Relaxed point defects in Bi2InNbO7 (Imma)

Each is one defect in a periodic cell, named by the atoms that it adds and removes. Nearby atoms may have rearranged, and its site needn't be the most stable one. Unless it was free, the lattice is the bulk crystal's, which may come from another functional.

Nb in place of one O atom (Bi16In8Nb9O55, charge +3, atomic moments summing to 1.7 μB), loosely relaxed in r2SCAN:
88
Lattice="7.4792 7.5778 0 7.4792 -7.5778 0 0 0 -10.6817" pbc="T T T"
Nb 3.572 -0.048 -10.636
Bi 7.296 -3.498 -10.437
Bi 7.317 4.064 -10.337
O 11.352 1.94 -10.2
O 3.621 1.952 -10.047
O 5.276 -3.391 -9.455
O 5.25 4.221 -9.463
O 9.856 -3.286 -9.411
O 13.017 -0.237 -9.359
O 9.818 4.125 -9.439
O 2.051 -0.321 -9.347
O 7.388 1.793 -9.264
O 4.973 -0.177 -9.178
O 10.174 -0.242 -9.183
O 7.455 -1.901 -8.963
O 7.48 5.493 -8.661
Nb 0.038 0.012 -8.489
Bi 5.457 -5.41 -8.198
Bi 9.412 -5.31 -8.158
Bi 9.462 1.631 -8.109
In 5.603 -1.868 -7.914
In 12.792 -1.884 -7.942
In 9.276 -1.791 -7.922
Bi 5.534 1.582 -7.936
In 9.527 5.49 -7.896
O 8.767 0.014 -6.871
O 6.126 -3.722 -6.816
O 3.799 -1.998 -6.826
O 11.068 -1.847 -6.798
O 1.229 -0.396 -6.813
O 13.685 -0.156 -6.834
O 3.478 1.642 -6.758
O 9.016 -3.658 -6.744
O 5.916 -0.152 -6.684
O 11.201 1.679 -6.601
O 9.02 3.867 -6.584
O 5.959 4.27 -6.525
O 7.199 1.934 -5.846
O 7.641 -5.702 -5.479
Nb 7.416 -3.817 -5.365
Bi 11.034 -3.729 -5.425
Nb 7.385 3.78 -5.405
O 7.598 -1.859 -5.273
Nb 7.467 0.034 -5.25
Bi 10.99 3.716 -5.339
Bi 3.782 0.003 -5.222
Nb 7.481 7.518 -5.22
Bi 11.213 0.072 -5.113
O 7.521 5.666 -4.501
O 13.342 0.23 -4.157
O 9.071 -3.811 -4.057
O 1.671 0.12 -4.12
O 8.983 0.285 -4.082
O 9.04 3.581 -4.028
O 6.086 -3.77 -3.944
O 11.267 -2.158 -3.85
O 3.671 -2.057 -3.854
O 6.021 0.101 -3.946
O 3.845 1.867 -3.827
O 6.211 3.533 -3.821
O 11.195 1.887 -3.713
In 1.984 1.929 -2.887
In 5.566 -5.582 -2.798
Bi 9.254 5.466 -2.8
In 5.607 1.848 -2.662
In 9.326 1.888 -2.682
Bi 5.657 5.355 -2.655
Bi 9.459 -2.131 -2.546
Bi 5.49 -2.024 -2.521
O 7.528 -5.764 -2.136
O 7.492 1.768 -1.705
O 9.875 -4.021 -1.482
O 9.837 3.589 -1.479
O 5.298 -3.963 -1.359
O 7.462 -2.007 -1.276
O 9.876 0.364 -1.257
O 12.85 0.423 -1.302
O 2.255 0.453 -1.3
O 5.288 3.564 -1.322
O 5.219 0.378 -1.117
O 7.438 5.81 -1.114
O 11.287 -1.858 -0.827
O 3.759 -1.832 -0.701
Bi 7.475 -7.206 -0.608
Bi 7.298 0.236 -0.217
Nb 11.312 -0.038 -0.099
Nb 11.135 3.76 -0.097
Nb 3.743 3.753 -0.027

Nb in place of one O atom (Bi16In8Nb9O55, charge +4, atomic moments summing to 0.9 μB), loosely relaxed in r2SCAN:
88
Lattice="7.4792 7.5778 0 7.4792 -7.5778 0 0 0 -10.6817" pbc="T T T"
Nb 3.572 -0.044 -10.631
Bi 7.28 3.962 -10.49
Bi 7.315 -3.523 -10.403
O 11.412 1.92 -10.209
O 3.606 1.963 -10.044
O 5.297 -3.395 -9.466
O 5.297 4.172 -9.463
O 9.946 -3.264 -9.364
O 9.88 4.021 -9.397
O 13.024 -0.249 -9.335
O 7.367 1.848 -9.306
O 2.123 -0.294 -9.249
O 10.196 -0.255 -9.169
O 5.071 -0.158 -9.228
O 7.487 -1.921 -8.943
O 7.561 5.563 -8.865
Nb 7.54 7.487 -8.379
Bi 5.441 -5.492 -8.249
Bi 9.487 -5.305 -8.197
Bi 9.435 1.69 -8.104
In 12.726 -1.894 -8.023
In 5.612 -1.884 -7.934
In 9.296 -1.775 -7.898
Bi 5.549 1.59 -7.932
In 9.561 5.418 -7.918
O 13.746 0.049 -6.866
O 6.169 -3.78 -6.838
O 3.825 -2.022 -6.829
O 11.095 -1.831 -6.779
O 8.771 0.035 -6.827
O 3.488 1.648 -6.768
O 9.026 -3.663 -6.721
O 1.201 -0.545 -6.723
O 5.912 -0.176 -6.697
O 11.231 1.714 -6.679
O 9.057 3.781 -6.61
O 6.221 4.54 -6.581
O 7.114 1.96 -5.87
Nb 7.426 -3.819 -5.391
Nb 7.401 3.786 -5.37
O 7.684 -5.713 -5.317
Bi 11.013 -3.763 -5.336
Nb 7.434 0.038 -5.259
Bi 11.005 3.705 -5.334
O 7.544 -1.862 -5.186
Bi 3.825 -0.018 -5.221
Bi 11.125 0.066 -5.155
Nb 7.5 7.513 -5.155
O 7.521 5.682 -4.355
O 13.278 0.152 -4.195
O 1.672 0.082 -4.054
O 8.915 0.317 -4.066
O 6.086 -3.814 -3.958
O 9.098 -3.798 -4.045
O 5.953 0.153 -3.986
O 9.026 3.613 -4.029
O 11.205 -2.066 -3.878
O 3.703 -2.035 -3.89
O 6.067 3.571 -3.908
O 3.788 1.889 -3.826
O 11.173 1.874 -3.717
In 1.946 1.92 -2.859
In 13.029 1.95 -2.81
Bi 9.285 5.533 -2.779
In 5.578 1.885 -2.687
In 9.302 1.903 -2.68
Bi 5.638 5.46 -2.712
Bi 5.519 -2.09 -2.567
Bi 9.443 -2.116 -2.529
O 7.499 -5.824 -2.116
O 7.455 1.811 -1.696
O 9.871 -4.027 -1.473
O 9.812 3.565 -1.451
O 5.287 -3.982 -1.39
O 2.225 0.433 -1.263
O 12.841 0.365 -1.314
O 5.343 3.598 -1.306
O 7.439 -2.035 -1.231
O 5.161 0.418 -1.151
O 9.827 0.374 -1.249
O 7.434 5.844 -1.205
O 11.255 -1.862 -0.832
O 3.756 -1.844 -0.658
Bi 7.429 -7.248 -0.568
Bi 7.206 0.24 -0.201
Nb 11.257 -0.029 -0.105
Nb 3.758 3.771 -0.051
Nb 11.145 3.757 -0.12

Bi in place of one O atom (Bi17In8Nb8O55, charge +4, atomic moments summing to 0.7 μB), loosely relaxed in r2SCAN:
88
Lattice="7.4792 7.5778 0 7.4792 -7.5778 0 0 0 -10.6817" pbc="T T T"
O 3.49 -1.849 -10.672
Nb 3.702 -3.735 -10.619
Nb 11.184 -0.033 -10.613
Nb 3.803 0.064 -10.613
O 11.619 1.899 -10.374
O 3.782 1.908 -9.762
O 7.248 1.929 -9.56
O 7.491 -5.658 -9.414
O 9.602 -3.708 -9.32
O 5.178 -3.594 -9.311
O 12.628 -0.233 -9.322
O 2.114 -0.028 -9.293
O 9.651 0.114 -9.321
O 9.64 3.638 -9.334
O 7.513 -1.867 -9.188
O 5.173 -0.177 -9.196
O 5.12 4.003 -9.211
O 7.522 5.648 -9.183
Bi 12.956 1.905 -8.428
In 1.875 -1.901 -8.208
In 9.347 -1.885 -8.192
Bi 5.457 1.976 -8.186
Bi 9.356 -5.667 -8.072
In 5.698 -1.957 -8.074
In 5.712 5.737 -8.062
Bi 9.062 1.899 -8.02
O 3.737 -2.034 -7.231
O 11.227 -1.764 -7.227
O 11.032 1.94 -7.118
O 1.631 -0.299 -6.65
O 13.735 -0.084 -6.657
O 3.717 1.904 -6.691
O 6.261 -3.74 -6.638
O 9.099 -3.47 -6.645
O 6.133 -0.55 -6.57
O 8.887 -0.459 -6.609
O 6.115 4.225 -6.631
O 8.868 4.235 -6.63
O 7.501 1.884 -5.841
Bi 10.834 -0.299 -5.726
Bi 10.814 4.068 -5.727
Nb 7.725 -3.56 -5.361
Nb 7.714 7.338 -5.386
Nb 7.346 0.03 -5.287
Nb 7.331 3.74 -5.289
Bi 3.719 0.115 -5.189
Bi 12.891 1.893 -5.155
Bi 3.702 3.63 -5.159
O 7.56 -1.891 -4.455
O 7.486 5.666 -4.492
O 9.113 -4.242 -4.153
O 3.703 -1.967 -4.19
O 11.139 -1.825 -4.209
O 1.666 0.306 -4.117
O 5.973 0.247 -3.969
O 9.008 0.199 -3.995
O 5.951 3.514 -3.985
O 8.993 3.608 -4.018
O 6.328 -4.157 -3.824
O 13.805 0.358 -3.827
O 3.789 1.866 -3.655
O 11.429 1.908 -3.465
Bi 5.711 -2.168 -2.854
Bi 13.166 -1.599 -2.843
Bi 9.391 -1.566 -2.673
In 9.43 1.92 -2.723
Bi 9.365 5.45 -2.726
In 1.839 1.837 -2.639
In 5.633 1.883 -2.609
In 5.598 -5.671 -2.157
O 7.531 1.91 -1.695
O 7.479 -1.855 -1.562
O 7.464 5.717 -1.58
O 7.519 -5.707 -1.476
O 5.048 -3.744 -1.405
O 12.518 -0.012 -1.417
O 9.678 0.227 -1.33
O 9.691 3.646 -1.349
O 9.784 -4.194 -1.232
O 2.297 0.249 -1.24
O 5.192 0.26 -1.231
O 5.213 3.514 -1.239
O 10.944 -1.928 -0.227
Bi 7.482 3.747 -0.174
Bi 7.443 0.041 -0.123
Bi 7.767 -3.769 -0.021
Bi 0.283 -0.026 -0.019
Nb 3.784 3.765 -0.001

In in place of one Bi atom (Bi15In9Nb8O56, charge -1, atomic moments summing to 0.8 μB), loosely relaxed in r2SCAN:
88
Lattice="7.4792 7.5778 0 7.4792 -7.5778 0 0 0 -10.6817" pbc="T T T"
Bi 7.248 -3.809 -10.664
Nb 3.795 -0.006 -10.667
Bi 7.718 -0.018 -10.668
Nb 11.12 -3.81 -10.605
Nb 11.232 0.029 -10.622
Nb 11.176 3.736 -10.649
O 4.152 1.883 -10.13
O 11.082 1.879 -9.784
O 2.186 0.055 -9.352
O 7.49 1.944 -9.412
O 5.399 3.925 -9.371
O 7.566 -5.69 -9.273
O 5.393 -3.76 -9.306
O 5.176 -0.249 -9.26
O 9.562 -0.139 -9.251
O 9.795 -3.846 -9.212
O 12.652 -0.15 -9.241
O 7.555 5.739 -9.167
O 7.507 -2 -9.108
O 9.874 3.993 -9.143
Bi 5.51 1.88 -8.264
In 5.62 -1.971 -8.06
In 1.887 -1.764 -8.065
Bi 9.425 2 -8.146
In 5.719 5.643 -8.092
In 9.186 -5.717 -7.98
In 9.34 -1.945 -8.04
Bi 13.112 1.77 -8.032
O 11.272 -2.068 -7.209
O 3.541 1.958 -7.086
O 3.75 -1.852 -7.049
O 6.209 -0.389 -6.686
O 13.675 -0.391 -6.707
O 1.594 -0.122 -6.654
O 11.215 1.947 -6.737
O 8.73 4.298 -6.66
O 5.922 -3.489 -6.557
O 8.946 -3.5 -6.589
O 5.936 3.969 -6.621
O 9.082 -0.376 -6.511
O 7.508 -5.673 -6.33
Bi 11.283 -3.673 -5.695
O 7.588 1.881 -5.671
Bi 3.524 0.069 -5.487
Bi 3.986 -3.694 -5.402
Nb 7.519 -0.051 -5.401
Nb 7.411 -7.444 -5.325
Nb 7.49 -3.909 -5.313
Nb 7.503 3.805 -5.34
Bi 11.045 0.156 -5.169
O 7.52 -1.933 -4.499
O 7.468 5.743 -4.522
O 11.15 -1.95 -4.166
O 5.853 -4.022 -4.054
O 3.747 -1.755 -4.138
O 1.564 0.167 -4.07
O 13.467 0.357 -4.044
O 5.921 3.684 -3.98
O 8.806 -4.064 -3.853
O 9.12 0.111 -3.933
O 6.214 0.225 -3.871
O 8.832 3.598 -3.874
O 3.734 1.799 -3.747
O 11.151 1.886 -3.703
Bi 9.233 -2.027 -2.889
Bi 5.635 5.542 -2.853
Bi 9.221 5.68 -2.92
Bi 5.686 -1.638 -2.834
In 5.587 -5.627 -2.659
In 1.912 1.813 -2.68
In 9.282 1.857 -2.652
In 5.54 1.952 -2.703
O 7.492 -5.755 -1.667
O 7.392 1.919 -1.644
O 4.999 0.168 -1.482
O 7.458 5.728 -1.531
O 9.97 -4.167 -1.354
O 7.456 -1.878 -1.435
O 2.211 0.156 -1.273
O 12.407 0.381 -1.339
O 9.891 3.429 -1.301
O 5.283 3.733 -1.338
O 5.265 -4.108 -1.17
O 9.621 0.29 -1.155
O 3.736 -1.931 -0.161
O 11.133 -1.895 -0.112
Bi 0.264 0.031 -0.054
Bi 7.257 3.79 -0.124
